Relaxed structures: Fm-3m GeTe(111) on Cmcm CaSO4(100)

6 cells of GeTe(111) on 2 of CaSO4(100), with [1-21] along [001]; the film is strained by −2.0% and −4.2% in the plane and +3.0% along its normal. The learned potential PET-MAD placed the film on the substrate, for up to three pairs of terminations. DFT then relaxed up to 6 Å on each side of the interface, with the rest of the substrate held and the rest of the film rigid, and the same atoms of each slab alone.

The interface (24 Ca, 42 Ge, 96 O, 24 S and 42 Te atoms), relaxed in r2SCAN+rVV10:
228
Lattice="0 6.9712 0 -12.3604 0 0 0 0 60.48" pbc="T T F"
O -6.234 1.747 7.25
O -0.053 1.747 7.25
O -12.307 5.233 7.253
O -6.127 5.233 7.253
O -10.506 0.574 8.259
O -4.326 0.574 8.259
S -11.426 1.746 8.32
S -5.246 1.746 8.32
O -10.507 2.918 8.262
O -4.327 2.918 8.262
O -8.032 4.059 8.262
O -1.852 4.059 8.262
S -7.114 5.231 8.323
S -0.934 5.231 8.323
O -8.034 6.402 8.266
O -1.854 6.402 8.266
Ca -8.295 1.745 8.497
Ca -2.115 1.745 8.497
Ca -10.25 5.231 8.497
Ca -4.07 5.231 8.497
O -12.174 1.744 9.612
O -5.994 1.744 9.612
O -6.365 5.231 9.614
O -0.184 5.231 9.614
O -9.213 1.741 10.704
O -3.033 1.741 10.704
O -9.326 5.231 10.705
O -3.146 5.231 10.705
O -7.449 0.56 11.886
O -1.269 0.56 11.886
Ca -11.444 1.743 11.878
S -8.335 1.743 11.895
Ca -5.264 1.743 11.878
S -2.154 1.743 11.895
O -7.45 2.926 11.885
O -1.27 2.926 11.885
O -11.09 4.045 11.883
O -4.91 4.045 11.883
S -10.206 5.229 11.895
Ca -7.099 5.229 11.88
S -4.026 5.229 11.895
Ca -0.918 5.229 11.88
O -11.091 6.411 11.888
O -4.911 6.411 11.888
O -9.204 1.743 13.088
O -3.023 1.743 13.088
O -9.337 5.228 13.088
O -3.157 5.228 13.088
O -12.294 1.743 14.183
O -6.114 1.743 14.183
O -6.247 5.228 14.183
O -0.067 5.228 14.183
O -10.536 0.563 15.372
O -4.356 0.563 15.372
S -11.42 1.743 15.372
Ca -8.347 1.743 15.372
S -5.24 1.743 15.372
Ca -2.167 1.743 15.372
O -10.536 2.922 15.372
O -4.356 2.922 15.372
O -8.004 4.049 15.372
O -1.824 4.049 15.372
Ca -10.194 5.228 15.372
S -7.12 5.228 15.372
Ca -4.013 5.228 15.372
S -0.94 5.228 15.372
O -8.004 6.408 15.372
O -1.824 6.408 15.372
O -12.294 1.743 16.56
O -6.114 1.743 16.56
O -6.247 5.228 16.56
O -0.067 5.228 16.56
O -9.204 1.743 17.656
O -3.023 1.743 17.656
O -9.337 5.228 17.656
O -3.157 5.228 17.656
O -7.446 0.563 18.844
O -1.266 0.563 18.844
Ca -11.437 1.743 18.844
S -8.33 1.743 18.844
Ca -5.257 1.743 18.844
S -2.15 1.743 18.844
O -7.446 2.922 18.844
O -1.266 2.922 18.844
O -11.094 4.049 18.844
O -4.914 4.049 18.844
S -10.21 5.228 18.844
Ca -7.103 5.228 18.844
S -4.03 5.228 18.844
Ca -0.923 5.228 18.844
O -11.094 6.408 18.844
O -4.914 6.408 18.844
O -9.204 1.743 20.033
O -3.023 1.743 20.033
O -9.337 5.228 20.033
O -3.157 5.228 20.033
O -12.294 1.743 21.129
O -6.114 1.743 21.129
O -6.247 5.228 21.129
O -0.067 5.228 21.129
O -10.527 0.554 22.311
O -4.353 0.561 22.319
S -11.415 1.734 22.315
Ca -8.336 1.743 22.314
S -5.238 1.744 22.321
Ca -2.168 1.738 22.331
O -10.534 2.92 22.331
O -4.35 2.926 22.324
O -8.006 4.047 22.33
O -1.825 4.044 22.33
Ca -10.196 5.223 22.331
S -7.123 5.232 22.318
Ca -4.014 5.231 22.329
S -0.94 5.227 22.321
O -8.012 6.411 22.32
O -1.825 6.41 22.32
O -12.292 1.72 23.509
O -6.112 1.745 23.516
O -6.247 5.239 23.512
O -0.063 5.23 23.516
O -9.083 1.736 24.564
O -2.939 1.663 24.596
O -9.455 5.212 24.601
O -3.246 5.303 24.581
Ca -11.398 1.732 25.715
Ca -7.137 5.211 25.741
S -8.33 1.706 25.848
Ca -5.208 1.738 25.773
O -1.239 2.914 25.815
O -4.931 4.049 25.817
Ca -0.971 5.227 25.757
O -7.392 0.553 25.881
S -2.153 1.739 25.859
S -10.206 5.231 25.888
S -4.022 5.228 25.852
O -11.14 6.39 25.927
O -1.232 0.574 25.975
O -7.447 2.9 25.96
O -11.101 4.043 25.984
O -4.946 6.39 25.972
O -9.322 1.639 26.919
O -3.056 5.172 26.944
O -3.108 1.803 26.962
O -9.216 5.276 26.962
Ge -5.465 3.291 29.132
Ge -9.629 3.331 29.193
Ge -1.337 3.352 29.155
Te -5.479 0.923 30.446
Te -1.341 0.952 30.425
Te -7.512 4.586 30.44
Te -9.601 0.924 30.499
Te -3.426 4.565 30.46
Te -11.673 4.618 30.553
Ge -11.654 2.073 32.023
Ge -7.541 2.064 32.017
Ge -3.409 2.064 32.004
Ge -9.606 5.602 32.525
Ge -5.481 5.576 32.523
Ge -1.34 5.582 32.527
Te -11.659 6.807 34.017
Te -7.527 6.81 34.01
Te -3.424 6.805 34.007
Te -9.589 3.266 34.086
Te -5.465 3.262 34.084
Te -1.372 3.264 34.085
Ge -9.596 0.908 35.797
Ge -5.476 0.908 35.797
Ge -1.355 0.908 35.797
Ge -11.656 4.394 35.797
Ge -7.536 4.394 35.797
Ge -3.416 4.394 35.797
Te -11.656 2.07 37.564
Te -7.536 2.07 37.564
Te -3.416 2.07 37.564
Te -9.596 5.555 37.564
Te -5.476 5.555 37.564
Te -1.355 5.555 37.564
Ge -9.596 3.232 39.331
Ge -5.476 3.232 39.331
Ge -1.355 3.232 39.331
Ge -11.656 6.717 39.331
Ge -7.536 6.717 39.331
Ge -3.416 6.717 39.331
Te -9.596 0.908 41.098
Te -5.476 0.908 41.098
Te -1.355 0.908 41.098
Te -11.656 4.394 41.098
Te -7.536 4.394 41.098
Te -3.416 4.394 41.098
Ge -11.656 2.07 42.864
Ge -7.536 2.07 42.864
Ge -3.416 2.07 42.864
Ge -9.596 5.555 42.864
Ge -5.476 5.555 42.864
Ge -1.355 5.555 42.864
Te -9.596 3.232 44.631
Te -5.476 3.232 44.631
Te -1.355 3.232 44.631
Te -11.656 6.717 44.631
Te -7.536 6.717 44.631
Te -3.416 6.717 44.631
Ge -9.596 0.908 46.398
Ge -5.476 0.908 46.398
Ge -1.355 0.908 46.398
Ge -11.656 4.394 46.398
Ge -7.536 4.394 46.398
Ge -3.416 4.394 46.398
Te -9.595 5.506 48.125
Te -5.475 5.506 48.125
Te -1.355 5.506 48.125
Te -11.653 2.003 48.223
Te -7.533 2.003 48.223
Te -3.413 2.003 48.223
Ge -9.589 3.246 49.722
Ge -5.469 3.246 49.722
Ge -1.349 3.246 49.722
Ge -11.649 6.703 50.215
Ge -7.529 6.703 50.215
Ge -3.409 6.703 50.215
Te -9.592 0.828 51.782
Te -5.472 0.828 51.782
Te -1.352 0.828 51.782
Te -11.645 4.248 51.822
Te -7.525 4.248 51.822
Te -3.405 4.248 51.822
Ge -9.584 5.468 53.219
Ge -5.464 5.468 53.219
Ge -1.344 5.468 53.219

The strained slab of Fm-3m GeTe(111) alone (42 Ge and 42 Te atoms), relaxed in r2SCAN+rVV10:
84
Lattice="0 6.9712 0 -12.3604 0 0 0 0 38.4" pbc="T T F"
Ge -9.595 3.301 7.215
Ge -5.475 3.3 7.215
Ge -1.356 3.301 7.215
Te -9.595 0.934 8.575
Te -5.475 0.933 8.574
Te -1.356 0.933 8.574
Te -11.656 4.557 8.558
Te -7.535 4.557 8.558
Te -3.416 4.558 8.558
Ge -11.656 2.065 10.121
Ge -7.534 2.065 10.121
Ge -3.416 2.066 10.121
Ge -9.595 5.578 10.616
Ge -5.475 5.578 10.617
Ge -1.355 5.578 10.617
Te -11.655 6.795 12.1
Te -7.535 6.795 12.1
Te -3.415 6.795 12.101
Te -9.595 3.256 12.192
Te -5.475 3.257 12.193
Te -1.355 3.257 12.192
Ge -9.596 0.899 13.901
Ge -5.476 0.899 13.901
Ge -1.355 0.899 13.901
Ge -11.656 4.385 13.901
Ge -7.536 4.385 13.901
Ge -3.415 4.385 13.901
Te -11.656 2.061 15.668
Te -7.536 2.061 15.668
Te -3.415 2.061 15.668
Te -9.596 5.546 15.668
Te -5.476 5.546 15.668
Te -1.355 5.546 15.668
Ge -9.596 3.223 17.434
Ge -5.476 3.223 17.434
Ge -1.355 3.223 17.434
Ge -11.656 6.708 17.434
Ge -7.536 6.708 17.434
Ge -3.415 6.708 17.434
Te -9.596 0.899 19.201
Te -5.476 0.899 19.201
Te -1.355 0.899 19.201
Te -11.656 4.385 19.201
Te -7.536 4.385 19.201
Te -3.415 4.385 19.201
Ge -11.656 2.061 20.968
Ge -7.536 2.061 20.968
Ge -3.415 2.061 20.968
Ge -9.596 5.546 20.968
Ge -5.476 5.546 20.968
Ge -1.355 5.546 20.968
Te -9.596 3.223 22.735
Te -5.476 3.223 22.735
Te -1.355 3.223 22.735
Te -11.656 6.708 22.735
Te -7.536 6.708 22.735
Te -3.415 6.708 22.735
Ge -9.596 0.899 24.502
Ge -5.476 0.899 24.502
Ge -1.355 0.899 24.502
Ge -11.656 4.385 24.502
Ge -7.536 4.385 24.502
Ge -3.415 4.385 24.502
Te -9.595 5.497 26.229
Te -5.475 5.497 26.229
Te -1.355 5.497 26.229
Te -11.653 1.994 26.327
Te -7.533 1.994 26.327
Te -3.413 1.994 26.327
Ge -9.589 3.237 27.826
Ge -5.469 3.237 27.826
Ge -1.349 3.237 27.826
Ge -11.649 6.694 28.319
Ge -7.529 6.694 28.319
Ge -3.409 6.694 28.319
Te -9.592 0.818 29.886
Te -5.472 0.818 29.886
Te -1.352 0.818 29.886
Te -11.645 4.239 29.926
Te -7.525 4.239 29.926
Te -3.405 4.239 29.926
Ge -9.584 5.459 31.323
Ge -5.464 5.459 31.323
Ge -1.344 5.459 31.323
